Relaxed structures: P4/mmm NbRu(111) on Pm-3m BaZrO3(100)

2 cells of NbRu(111) on 2 of BaZrO3(100), with [1-10] along [010]; the film is strained by +4.3% and −2.4% in the plane and −1.0% along its normal. The learned potential PET-MAD placed the film on the substrate, for up to three pairs of terminations. DFT then relaxed up to 6 Å on each side of the interface, with the rest of the substrate held and the rest of the film rigid, and the same atoms of each slab alone.

The interface (10 Ba, 14 Nb, 30 O, 14 Ru and 10 Zr atoms), relaxed in r2SCAN+rVV10:
78
Lattice="4.1947 0 0 0 8.3894 0 0 0 46.08" pbc="T T F"
O 2.089 2.092 7.018
O 2.089 6.287 7.018
Ba 0.007 0.002 7.168
Ba 0.007 4.197 7.168
Zr 2.098 2.097 9.06
O 4.193 2.091 9.086
O 2.095 4.192 9.085
Zr 2.098 6.291 9.06
O 4.193 6.285 9.086
O 2.095 8.387 9.085
Ba 0 -0.001 11.233
O 2.097 2.096 11.21
Ba 0 4.194 11.233
O 2.097 6.29 11.21
O 2.097 0 13.3
O 0 2.097 13.3
Zr 2.097 2.097 13.3
O 2.097 4.195 13.3
O 0 6.292 13.3
Zr 2.097 6.292 13.3
Ba 0 0 15.397
O 2.097 2.097 15.397
Ba 0 4.195 15.397
O 2.097 6.292 15.397
O 2.097 0 17.495
O 0 2.097 17.495
Zr 2.097 2.097 17.495
O 2.097 4.195 17.495
O 0 6.292 17.495
Zr 2.097 6.292 17.495
Ba 0 0 19.592
O 2.097 2.097 19.592
Ba 0 4.195 19.592
O 2.097 6.292 19.592
O 2.097 0.004 21.595
O 0 2.078 21.703
Zr 2.098 2.067 21.701
O 2.098 4.19 21.734
O 0 6.299 21.674
Zr 2.098 6.311 21.679
Ba 0 4.161 23.662
Ba 0 0.009 23.801
O 2.097 1.922 23.829
O 2.097 6.516 23.759
O 2.102 4.195 25.571
O 0 5.903 25.731
O 0.001 2.579 25.818
Zr 2.097 6.194 25.828
Zr 2.097 2.191 25.966
O 2.096 8.385 26.025
Nb 4.189 4.319 27.313
Nb 2.093 8.299 28.083
Ru 2.094 5.624 28.599
Ru 4.191 1.446 28.662
Nb 2.093 3.034 29.111
Nb 4.191 7.034 29.644
Ru 4.191 4.321 30.177
Ru 2.094 0.479 30.554
Nb 4.191 1.961 31.171
Nb 2.094 6.025 31.271
Ru 2.094 3.267 32.059
Ru 4.191 7.745 32.271
Nb 2.093 0.716 33.044
Nb 4.191 4.911 33.044
Ru 4.191 2.215 33.943
Ru 2.093 6.409 33.943
Nb 2.092 3.668 34.805
Nb 4.19 7.862 34.805
Ru 2.09 0.951 35.793
Ru 4.187 5.145 35.793
Nb 4.188 2.316 36.7
Nb 2.091 6.511 36.7
Ru 2.091 3.798 37.435
Ru 4.189 7.993 37.435
Nb 2.089 0.883 38.523
Nb 4.187 5.077 38.523
Ru 4.189 2.389 39.067
Ru 2.091 6.584 39.067

The strained slab of P4/mmm NbRu(111) alone (14 Nb and 14 Ru atoms), relaxed in r2SCAN+rVV10:
28
Lattice="4.1947 0 0 0 8.3894 0 0 0 25.6" pbc="T T F"
Nb 4.187 4.587 7.14
Nb 2.09 0.157 7.174
Ru 4.187 1.449 7.907
Ru 2.09 5.845 8.037
Nb 2.09 3.03 8.393
Nb 4.187 7.147 8.883
Ru 4.188 4.337 9.598
Ru 2.09 0.282 9.671
Nb 4.187 1.853 10.469
Nb 2.09 5.865 10.721
Ru 2.09 3.116 11.276
Ru 4.187 7.681 11.563
Nb 2.09 0.663 12.392
Nb 4.187 4.858 12.392
Ru 4.187 2.162 13.291
Ru 2.09 6.357 13.291
Nb 2.088 3.615 14.153
Nb 4.186 7.81 14.153
Ru 2.086 0.898 15.142
Ru 4.184 5.093 15.142
Nb 4.184 2.263 16.048
Nb 2.087 6.458 16.048
Ru 2.087 3.745 16.783
Ru 4.185 7.94 16.783
Nb 2.086 0.83 17.871
Nb 4.183 5.025 17.871
Ru 4.185 2.336 18.415
Ru 2.087 6.531 18.415

The interface (10 Ba, 14 Nb, 30 O, 14 Ru and 10 Zr atoms), relaxed in r2SCAN+rVV10:
78
Lattice="4.1947 0 0 0 8.3894 0 0 0 46.08" pbc="T T F"
O 0.002 2.095 6.904
Zr 2.095 2.093 6.932
O 2.101 4.192 6.905
O 0.002 6.289 6.904
Zr 2.095 6.288 6.932
O 2.101 8.387 6.905
Ba 4.193 4.192 8.839
Ba 4.193 8.387 8.839
O 2.1 2.096 8.914
O 2.1 6.29 8.914
O 0.001 2.095 11.025
Zr 2.095 2.096 11.034
O 2.1 4.194 11.027
O 0.001 6.289 11.025
Zr 2.095 6.291 11.034
O 2.1 8.388 11.027
Ba 0 0 13.11
O 2.097 2.097 13.11
Ba 0 4.195 13.11
O 2.097 6.292 13.11
O 2.097 0 15.207
O 0 2.097 15.207
Zr 2.097 2.097 15.207
O 2.097 4.195 15.207
O 0 6.292 15.207
Zr 2.097 6.292 15.207
Ba 0 0 17.304
O 2.097 2.097 17.304
Ba 0 4.195 17.304
O 2.097 6.292 17.304
O 2.097 0 19.402
O 0 2.097 19.402
Zr 2.097 2.097 19.402
O 2.097 4.195 19.402
O 0 6.292 19.402
Zr 2.097 6.292 19.402
O 2.062 2.094 21.499
Ba 4.194 4.193 21.49
O 2.133 6.288 21.499
Ba 0.001 8.388 21.49
Zr 2.067 2.096 23.598
O 4.152 2.102 23.567
O 2.106 4.191 23.579
O 0.043 6.296 23.568
Zr 2.128 6.29 23.597
O 2.089 8.385 23.578
Ba 4.168 0.012 25.567
Ba 0.028 4.207 25.569
O 1.891 2.061 25.727
O 2.304 6.257 25.727
Nb 1.489 2.154 27.753
Nb 2.704 6.351 27.753
Ru 3.205 3.58 28.784
Ru 0.985 7.774 28.783
Nb 3.164 0.788 29.336
Nb 1.027 4.983 29.334
Ru 1.081 2.145 30.471
Ru 3.109 6.339 30.47
Nb 3.152 3.575 31.341
Nb 1.037 7.77 31.341
Ru 3.148 0.738 32.142
Ru 1.041 4.932 32.142
Nb 1.046 2.251 33.131
Nb 3.143 6.446 33.131
Ru 3.143 3.749 34.03
Ru 1.046 7.944 34.03
Nb 3.142 1.008 34.892
Nb 1.045 5.203 34.892
Ru 1.042 2.486 35.88
Ru 3.14 6.68 35.88
Nb 3.141 3.851 36.787
Nb 1.043 8.045 36.787
Ru 3.141 1.138 37.522
Ru 1.043 5.333 37.522
Nb 1.042 2.418 38.61
Nb 3.139 6.612 38.61
Ru 3.141 3.924 39.154
Ru 1.044 8.119 39.154

The interface (10 Ba, 14 Nb, 30 O, 14 Ru and 10 Zr atoms), relaxed in r2SCAN+rVV10:
78
Lattice="4.1947 0 0 0 8.3894 0 0 0 44.8" pbc="T T F"
O 2.089 2.092 6.514
O 2.089 6.287 6.514
Ba 0.007 0.002 6.664
Ba 0.007 4.197 6.664
Zr 2.098 2.097 8.555
O 4.193 2.091 8.581
O 2.095 4.192 8.581
Zr 2.098 6.291 8.555
O 4.193 6.285 8.581
O 2.095 8.387 8.581
Ba 0 -0.001 10.729
O 2.097 2.096 10.706
Ba 0 4.194 10.729
O 2.097 6.29 10.706
O 2.097 0 12.795
O 0 2.097 12.795
Zr 2.097 2.097 12.795
O 2.097 4.195 12.795
O 0 6.292 12.795
Zr 2.097 6.292 12.795
Ba 0 0 14.893
O 2.097 2.097 14.893
Ba 0 4.195 14.893
O 2.097 6.292 14.893
O 2.097 0 16.99
O 0 2.097 16.99
Zr 2.097 2.097 16.99
O 2.097 4.195 16.99
O 0 6.292 16.99
Zr 2.097 6.292 16.99
Ba 0 0 19.087
O 2.097 2.097 19.087
Ba 0 4.195 19.087
O 2.097 6.292 19.087
O 2.1 0.003 21.209
Zr 2.079 2.101 21.189
O 4.167 2.108 21.157
O 2.095 4.198 21.209
O 0.028 6.303 21.157
Zr 2.116 6.296 21.189
Ba 4.165 0.011 23.251
O 1.94 2.086 23.28
Ba 0.029 4.206 23.251
O 2.254 6.281 23.279
O 3.936 2.209 25.136
O 0.259 6.404 25.136
Zr 1.729 2.055 25.38
Zr 2.466 6.25 25.38
O 2.175 0.032 25.562
O 2.02 4.226 25.561
Ru 3.344 3.194 27.116
Ru 0.852 7.389 27.116
Nb 3.033 0.397 27.675
Nb 1.162 4.592 27.676
Ru 0.988 1.687 28.626
Ru 3.208 5.882 28.627
Nb 3.146 3.149 29.622
Nb 1.05 7.343 29.623
Ru 3.138 0.348 30.359
Ru 1.058 4.543 30.359
Nb 1.056 1.884 31.367
Nb 3.14 6.078 31.367
Ru 3.146 3.517 32.248
Ru 1.049 7.712 32.248
Nb 3.146 0.821 33.147
Nb 1.049 5.016 33.147
Ru 1.047 2.309 34.113
Ru 3.144 6.504 34.113
Nb 3.144 3.713 34.955
Nb 1.047 7.908 34.955
Ru 3.144 1.009 35.866
Ru 1.047 5.204 35.866
Nb 1.048 2.432 36.928
Nb 3.146 6.627 36.928
Ru 3.144 3.845 37.557
Ru 1.046 8.04 37.557
Nb 3.149 0.982 38.334
Nb 1.051 5.177 38.334

The strained slab of P4/mmm NbRu(111) alone (14 Nb and 14 Ru atoms), relaxed in r2SCAN+rVV10:
28
Lattice="4.1947 0 0 0 8.3894 0 0 0 25.6" pbc="T T F"
Ru 3.145 3.089 7.276
Ru 1.048 7.283 7.276
Nb 3.145 0.403 7.783
Nb 1.048 4.597 7.783
Ru 1.048 1.672 8.68
Ru 3.145 5.867 8.68
Nb 3.145 3.2 9.632
Nb 1.048 7.395 9.632
Ru 3.145 0.411 10.432
Ru 1.048 4.606 10.432
Nb 1.048 1.976 11.432
Nb 3.145 6.171 11.432
Ru 3.145 3.587 12.318
Ru 1.047 7.782 12.318
Nb 3.145 0.891 13.217
Nb 1.047 5.086 13.217
Ru 1.045 2.379 14.182
Ru 3.143 6.574 14.182
Nb 3.143 3.783 15.025
Nb 1.045 7.978 15.025
Ru 3.143 1.079 15.935
Ru 1.045 5.274 15.935
Nb 1.047 2.502 16.997
Nb 3.144 6.697 16.997
Ru 3.142 3.915 17.626
Ru 1.045 8.11 17.626
Nb 3.147 1.052 18.403
Nb 1.05 5.247 18.403
